Relaxed surfaces of IrCr3Cd2S8 (P4332)

Miller indices refer to the conventional cell with roughly a = 10.3 Å. A slab's termination, or an adsorbate's site, needn't be the most stable one. Unless it was free, the lattice is the bulk crystal's, which may come from another functional.

A (100) slab (8 Cd, 12 Cr, 4 Ir and 32 S atoms, net moment 36 μB), relaxed in r2SCAN:
56
Lattice="10.2657 0 0 0 10.2657 0 0 0 24.6943" pbc="T T F"
Cd 2.456 7.823 8.202
S 1.547 1.452 8.283
S 6.579 6.681 8.276
S 8.844 8.732 8.339
S 3.585 3.653 8.392
S 0.939 6.093 8.494
S 4.197 9.318 8.568
S 6.317 1.205 8.729
Ir 3.88 1.364 8.69
Cr 1.218 3.723 8.718
S 9.045 3.923 8.736
Cr 8.844 6.36 8.707
Cr 6.574 9.029 8.725
Cd 10.232 0.08 9.638
Cd 5.214 5.09 9.597
S 4.053 1.106 10.919
S 1.049 4.005 11.003
S 9.133 6.188 10.992
S 6.286 9.161 11.014
Cr 6.448 1.305 11.114
Cr 1.275 6.404 11.056
S 3.701 6.557 11.122
S 1.452 8.828 11.119
Cr 3.884 8.976 11.065
Ir 8.969 3.841 11.154
S 8.851 1.462 11.27
S 6.587 3.718 11.255
Cd 2.557 2.529 12.301
Cd 7.709 7.662 12.393
S 1.415 6.595 13.424
S 3.679 8.851 13.439
Ir 1.296 8.974 13.541
Cr 8.991 1.271 13.639
S 6.564 1.424 13.572
S 8.814 3.696 13.575
Cr 6.382 3.843 13.629
Cr 3.817 6.438 13.581
S 1.133 1.056 13.702
S 3.98 4.029 13.68
S 9.216 9.137 13.692
S 6.212 6.239 13.775
Cd 0.034 5.213 15.057
Cd 5.052 10.223 15.098
Cr 1.422 1.227 15.987
Cr 3.692 3.896 15.969
S 3.949 6.338 15.966
Ir 6.386 6.497 16.004
Cr 9.048 8.855 15.976
S 1.221 9.055 15.959
S 6.069 4.185 16.126
S 9.327 0.96 16.2
S 6.681 8.786 16.302
S 3.686 1.548 16.418
S 1.421 3.599 16.355
S 8.719 6.585 16.411
Cd 7.81 2.691 16.492

A (100) slab (8 Cd, 12 Cr, 4 Ir and 32 S atoms, net moment 36 μB), relaxed in r2SCAN with the first 28 atoms held:
56
Lattice="10.2657 0 0 0 10.2657 0 0 0 23.5724" pbc="T T F"
S 1.469 1.445 9.786
S 3.694 3.664 9.781
S 6.577 6.572 9.756
S 8.841 8.841 9.8
Ir 3.85 1.283 9.942
Cr 1.283 3.859 9.933
Cr 8.992 6.425 9.942
Cr 6.425 8.982 9.951
S 6.23 1.127 10.103
S 9.139 4.011 10.128
S 1.141 6.274 10.084
S 4.011 9.168 10.098
Cd 0.024 0.024 11.25
Cd 5.157 5.109 11.201
S 4.006 1.122 12.323
S 1.098 4.006 12.347
S 9.144 6.23 12.352
S 6.274 9.124 12.367
Cr 6.416 1.274 12.518
Ir 8.982 3.85 12.508
Cr 1.293 6.416 12.499
Cr 3.859 8.973 12.508
S 8.826 1.469 12.67
S 6.602 3.688 12.665
S 3.708 6.558 12.65
S 1.445 8.826 12.694
Cd 2.542 2.542 13.767
Cd 7.724 7.675 13.816
S 1.039 9.202 7.124
S 9.191 1.055 7.185
S 6.185 4.087 7.187
S 4.084 6.18 7.217
Cr 1.28 1.28 7.519
S 3.724 1.389 7.536
S 1.417 3.696 7.535
Cr 3.815 3.805 7.512
S 8.799 6.541 7.543
S 6.538 8.802 7.549
Cr 8.967 8.978 7.541
Ir 6.391 6.395 7.566
Cd 2.566 7.761 8.414
Cd 7.701 2.567 8.455
Cr 6.497 3.784 14.95
Cr 9.122 1.156 14.996
S 6.642 1.381 15.036
S 8.914 3.66 14.982
Cr 3.981 6.291 14.988
S 1.478 6.544 14.985
S 3.737 8.826 14.995
Ir 1.367 8.916 14.954
S 1.287 0.965 15.366
S 4.138 3.849 15.35
S 6.396 6.126 15.389
S 9.314 8.981 15.36
Cd 4.205 0.994 15.626
Cd 9.332 6.067 15.638

A (110) slab (16 Cd, 24 Cr, 8 Ir and 64 S atoms, net moment 71 μB), relaxed in r2SCAN with the first 56 atoms held:
112
Lattice="10.2657 0 0 0 14.5179 0 0 0 27.338" pbc="T T F"
Cd 2.591 0.034 10.833
S 6.572 1.569 10.816
Cr 8.982 1.815 10.846
S 1.127 2.06 10.816
Cd 5.109 3.595 10.833
S 1.122 5.203 10.812
Cr 8.973 5.438 10.839
S 6.558 5.645 10.833
Cd 2.542 7.259 10.798
S 6.602 8.849 10.829
Ir 8.982 9.074 10.833
S 1.098 9.298 10.829
Cd 5.157 10.888 10.798
S 1.141 12.503 10.833
Cr 8.992 12.71 10.839
S 6.577 12.945 10.812
S 8.841 0 12.447
S 9.124 3.629 12.447
S 8.821 7.28 12.406
S 9.144 10.868 12.406
Cr 6.407 7.252 12.641
Cr 1.293 10.895 12.641
Cr 1.274 3.636 12.654
Cr 6.425 14.511 12.654
S 3.991 7.259 12.848
S 3.708 10.888 12.848
S 4.011 0.021 12.889
S 3.688 3.609 12.889
Cr 3.85 9.074 14.449
Cd 0.024 0 14.497
S 6.23 1.59 14.466
Ir 3.85 1.815 14.462
S 1.469 2.039 14.466
Cd 7.675 3.629 14.497
S 1.425 5.244 14.462
Cr 3.84 5.451 14.456
S 6.255 5.686 14.483
Cd 10.241 7.293 14.462
S 6.26 8.828 14.479
S 1.439 9.319 14.479
Cd 7.724 10.854 14.462
S 1.445 12.462 14.483
Cr 3.859 12.697 14.456
S 6.274 12.904 14.462
S 4.006 0.017 16.032
S 3.694 3.612 16.032
S 4.035 7.263 16.052
S 3.664 10.885 16.052
Cr 1.283 3.643 16.277
Ir 6.416 7.259 16.277
Ir 1.283 10.888 16.277
Cr 6.416 14.505 16.277
S 8.826 0.017 16.522
S 9.139 3.612 16.522
S 8.797 7.263 16.501
S 9.168 10.885 16.501
S 1.53 5.16 7.133
S 6.162 5.7 7.094
S 1.537 12.447 7.094
S 6.169 12.988 7.133
S 6.165 1.549 7.167
S 1.534 2.08 7.167
S 6.145 8.818 7.168
S 1.555 9.329 7.168
Cr 3.848 5.491 7.425
Cr 3.852 12.657 7.425
Cr 3.85 1.815 7.485
Ir 3.85 9.074 7.493
Cd 7.244 3.638 7.721
Cd 0.455 14.51 7.721
Cd 0.495 7.242 7.75
Cd 7.204 10.906 7.75
S 3.639 3.673 8.818
S 4.049 7.281 8.812
S 3.65 10.866 8.812
S 4.06 14.475 8.818
Cr 6.421 7.239 8.942
Cr 1.279 10.908 8.942
Ir 1.315 3.633 8.991
Ir 6.384 14.515 8.991
S 8.777 0.004 9.232
S 9.188 3.625 9.232
S 8.826 7.277 9.259
S 9.139 10.87 9.259
S 6.525 5.492 17.884
S 1.162 9.067 17.871
S 6.537 9.08 17.871
S 1.175 12.656 17.884
S 6.607 1.65 18.039
S 1.093 1.98 18.039
S 1.117 5.358 18.038
S 6.582 12.789 18.038
Ir 8.982 1.815 18.08
Cr 8.947 5.436 18.135
Cr 8.982 9.074 18.118
Cr 9.018 12.711 18.135
Cd 2.897 0.152 18.389
Cd 4.802 3.478 18.389
Cd 3.038 7.058 18.458
Cd 4.661 11.089 18.458
Cr 6.423 7.29 19.177
Cr 1.276 10.858 19.177
Cr 1.191 3.668 19.585
Cr 6.508 14.479 19.585
S 8.888 0.007 19.704
S 9.077 3.623 19.704
S 8.62 7.278 19.736
S 9.345 10.87 19.736
S 3.297 3.774 20.27
S 4.402 14.374 20.27
S 4.66 7.313 20.37
S 3.039 10.835 20.37

A (210) slab (24 Cd, 36 Cr, 12 Ir and 96 S atoms, net moment 108 μB), relaxed in r2SCAN:
168
Lattice="10.2657 0 0 0 22.9548 0 0 0 28.1312" pbc="T T F"
S 8.389 5.093 7.438
S 0.956 10.413 7.439
S 3.183 16.478 7.387
S 6.246 21.938 7.528
S 1.706 22.811 7.695
S 6.809 10.868 7.928
S 3.993 5.212 7.975
S 9.081 16.587 7.978
Cd 0.157 21.114 7.988
Cr 6.367 5.034 8.211
Cr 8.947 10.491 8.232
Cr 1.176 16.315 8.182
Cr 3.948 22.135 8.167
S 4.124 19.827 8.442
Cd 7.334 0.833 8.627
S 9.294 8.267 8.565
Cd 2.196 12.095 8.576
S 6.702 14.18 8.759
S 1.525 2.793 8.871
Cr 1.332 8.631 9.027
Ir 6.367 20.056 8.98
Cr 3.785 3.178 9.148
S 3.729 8.53 9.067
Ir 8.982 14.478 9.07
Cd 4.972 16.019 9.104
S 8.735 19.922 9.117
S 6.194 2.991 9.16
Cd 10.105 4.663 9.219
S 1.088 14.329 9.185
S 3.713 0.866 9.836
S 8.863 12.233 9.837
Cr 6.475 12.061 9.902
Ir 1.363 0.685 9.966
Ir 3.856 6.358 10.109
S 1.469 6.513 10.128
S 1.107 17.562 10.096
Cr 8.957 17.721 10.08
S 6.509 17.942 10.091
S 9.226 0.523 10.191
S 6.228 6.148 10.19
S 4.047 12.009 10.167
Cd 7.823 8.113 10.537
Cd 2.733 19.525 10.479
S 1.455 9.589 11.146
Cr 3.893 9.755 11.125
S 9.181 15.552 11.07
S 6.584 21 11.059
S 1.208 21.477 11.129
S 4.044 4.231 11.173
Cr 9.022 21.216 11.181
S 6.316 9.991 11.251
Cr 1.338 15.456 11.321
Cr 6.452 4.023 11.358
S 8.861 3.99 11.435
S 3.742 15.437 11.36
Cd 5.102 0.022 11.742
Cd 10.23 11.527 11.806
S 3.682 7.576 12.133
S 8.83 18.998 12.148
S 1.154 1.509 12.195
S 6.289 12.95 12.228
Cr 9.016 1.739 12.327
Cr 3.893 13.208 12.296
Cr 6.417 18.894 12.321
Cr 1.282 7.479 12.359
S 6.602 1.903 12.491
S 1.482 13.39 12.495
S 4.017 18.873 12.543
S 9.141 7.377 12.589
Cd 2.511 3.439 12.974
Cd 7.698 14.824 12.991
S 4.075 10.985 13.233
S 9.165 22.445 13.242
Ir 6.452 10.907 13.447
Cr 1.326 22.387 13.409
S 6.633 4.962 13.532
Ir 9.004 5.176 13.526
S 1.476 16.41 13.489
Cr 3.886 16.631 13.467
S 1.107 5.393 13.598
S 6.292 16.823 13.55
S 8.828 10.838 13.725
S 3.739 22.284 13.706
Cd 5.142 6.911 14.033
Cd 0.009 18.339 14.099
S 8.872 2.966 14.426
S 3.695 14.412 14.407
S 6.24 19.857 14.534
S 1.159 8.427 14.581
S 6.609 8.84 14.642
Ir 3.871 20.075 14.605
S 1.5 20.288 14.599
Cr 6.459 2.864 14.722
Cr 9.019 8.619 14.664
Ir 1.319 14.344 14.684
S 4.032 2.805 14.889
S 9.208 14.265 14.898
Cd 2.565 10.427 15.14
Cd 7.643 21.812 15.158
S 4.008 17.874 15.542
S 1.469 0.392 15.64
S 9.15 6.377 15.588
S 6.614 11.86 15.637
Cr 3.884 0.556 15.804
Cr 1.284 6.357 15.81
Cr 9.025 12.042 15.835
Cr 6.415 17.772 15.772
S 6.287 0.786 15.936
S 1.156 12.301 15.903
S 3.697 6.252 15.983
S 8.815 17.674 15.998
Cd 5.097 13.723 16.325
Cd 10.235 2.274 16.389
S 3.728 21.26 16.696
Cr 6.471 9.794 16.81
S 8.874 9.813 16.771
Cr 1.319 21.227 16.773
S 1.183 15.259 16.88
S 6.341 3.773 17.002
Cr 3.889 4.034 16.951
Cr 9.026 15.496 17.006
S 6.588 15.661 16.985
S 9.177 21.02 16.958
S 1.451 4.25 17.072
S 4.048 9.699 17.061
Cd 2.69 17.138 17.594
Cd 7.866 5.725 17.652
S 4.093 1.772 17.941
S 1.096 19.102 17.941
S 1.376 7.309 18.04
S 6.24 7.688 18.035
S 9.18 13.242 17.964
S 6.602 18.737 18.003
Ir 8.989 18.892 18.023
Cr 3.825 7.53 18.051
Ir 6.496 1.61 18.165
Cr 1.342 13.189 18.229
S 8.846 1.43 18.295
S 3.73 13.018 18.295
S 6.22 10.922 18.946
Cd 4.972 20.588 18.912
S 3.602 5.329 19.014
Cd 10.105 9.231 19.027
Cr 8.918 22.072 18.983
S 1.061 22.259 18.971
Ir 3.849 10.772 19.061
Cr 6.465 16.619 19.105
S 8.862 16.721 19.064
Ir 1.234 5.194 19.151
S 6.658 22.457 19.26
S 1.569 11.07 19.372
Cd 2.201 1.463 19.504
Cd 7.329 13.156 19.555
S 4.162 16.983 19.566
S 9.257 5.423 19.689
Cr 6.309 8.935 19.949
Cr 3.814 14.759 19.899
Cr 1.234 20.217 19.92
Cr 9.081 3.115 19.964
Cd 5.29 4.136 20.143
S 3.948 8.663 20.153
S 1.676 14.382 20.203
S 9.126 20.038 20.156
S 6.839 2.439 20.436
S 1.114 3.312 20.603
S 8.316 8.772 20.744
S 6.089 14.838 20.692
S 3.257 20.158 20.693

A (111) slab (16 Cd, 24 Cr, 8 Ir and 64 S atoms, net moment 72 μB), relaxed in r2SCAN with the first 44 atoms held:
112
Lattice="14.5179 0 0 7.2589 12.5729 0 0 0 26.2338" pbc="T T F"
S 14.497 4.199 11.345
S 10.906 10.492 11.345
S 18.151 10.455 11.345
S 7.259 4.191 11.39
S 5.669 0.894 11.531
S 10.909 4.462 11.531
S 5.199 7.217 11.531
S 12.479 7.185 11.525
S 16.574 7.214 11.525
S 14.501 10.747 11.525
S 1.573 0.904 11.559
S 8.873 0.932 11.553
S 12.949 0.91 11.559
S 3.629 4.422 11.553
S 9.274 7.218 11.553
S 7.255 10.759 11.559
Cd 14.518 8.382 12.334
Cd 3.629 2.056 12.39
Cd 10.923 2.115 12.39
Cd 7.225 8.402 12.39
Ir 0 0 13.117
Cr 7.272 0 13.117
Cr 3.623 6.275 13.117
Cr 10.882 6.298 13.117
Cd 14.484 4.171 13.844
Cd 10.888 10.517 13.844
Cd 18.182 10.458 13.844
Cd 7.259 4.191 13.9
S 7.242 1.826 14.709
S 14.514 1.814 14.675
S 5.22 5.388 14.709
S 9.315 5.358 14.709
S 12.458 5.356 14.703
S 16.533 5.354 14.68
S 18.168 8.111 14.703
S 10.888 8.15 14.68
S 16.132 11.641 14.68
S 8.832 11.669 14.675
S 12.928 11.679 14.703
S 20.207 11.662 14.675
S 14.518 8.382 14.844
S 3.647 2.081 14.889
S 10.892 2.117 14.889
S 7.238 8.374 14.889
Cr 14.441 4.199 7.637
Cr 18.214 10.28 7.662
Cd 10.713 2.096 8.427
Cd 14.359 8.455 8.381
S 16.133 3.245 8.736
S 5.731 3.346 8.701
S 8.763 3.328 8.704
S 7.219 5.935 8.711
S 9.382 9.666 8.67
S 18.176 12.273 8.703
Cd 3.801 2.049 8.837
S 14.503 6.085 8.848
Cd 7.557 8.233 8.842
S 12.402 9.653 8.763
S 10.894 12.29 8.787
S 14.506 0.008 8.876
S 12.834 3.234 8.863
S 10.906 6.282 8.875
S 18.139 6.298 8.886
S 19.869 9.447 8.889
S 16.504 9.489 8.863
S 14.504 12.557 8.882
Cr 7.252 2.109 10.1
Cr 5.453 5.225 10.111
Cr 9.058 5.252 10.105
Cr 10.862 8.385 10.098
Cr 9.075 11.529 10.102
Ir 12.702 11.528 10.142
Cr 14.529 2.024 10.17
Cr 16.404 5.248 10.169
Ir 12.674 5.25 10.154
Ir 18.154 8.35 10.157
Cr 20.036 11.544 10.168
Cr 16.269 11.576 10.168
Cr 12.629 7.328 16.041
Cr 16.397 7.286 16.042
Cr 14.511 10.543 16.04
Cr 1.81 1.033 16.137
Ir 5.447 1.034 16.078
Cr 9.012 1.022 16.064
Cr 12.779 1.006 16.073
Cr 3.63 4.187 16.138
Ir 10.889 4.224 16.075
Ir 5.431 7.347 16.087
Cr 9.068 7.343 16.132
Cr 7.264 10.483 16.138
S 7.25 0 17.332
S 10.897 6.28 17.344
S 18.153 6.302 17.346
S 14.507 0.002 17.375
S 9.197 3.114 17.357
S 12.558 3.104 17.374
Cd 7.003 4.316 17.42
S 5.671 9.251 17.444
S 12.87 9.348 17.437
S 3.699 0.302 17.462
S 10.869 0.277 17.531
S 5.16 2.897 17.504
S 2.12 2.959 17.542
S 7.241 6.632 17.476
S 14.499 6.581 17.47
S 16.101 9.301 17.463
Cd 10.638 10.561 17.519
S 8.745 9.209 17.569
Cd 14.692 4.184 17.944
Cd 18.231 10.445 17.935
Cr 10.858 2.274 18.57
Ir 14.463 8.435 18.676
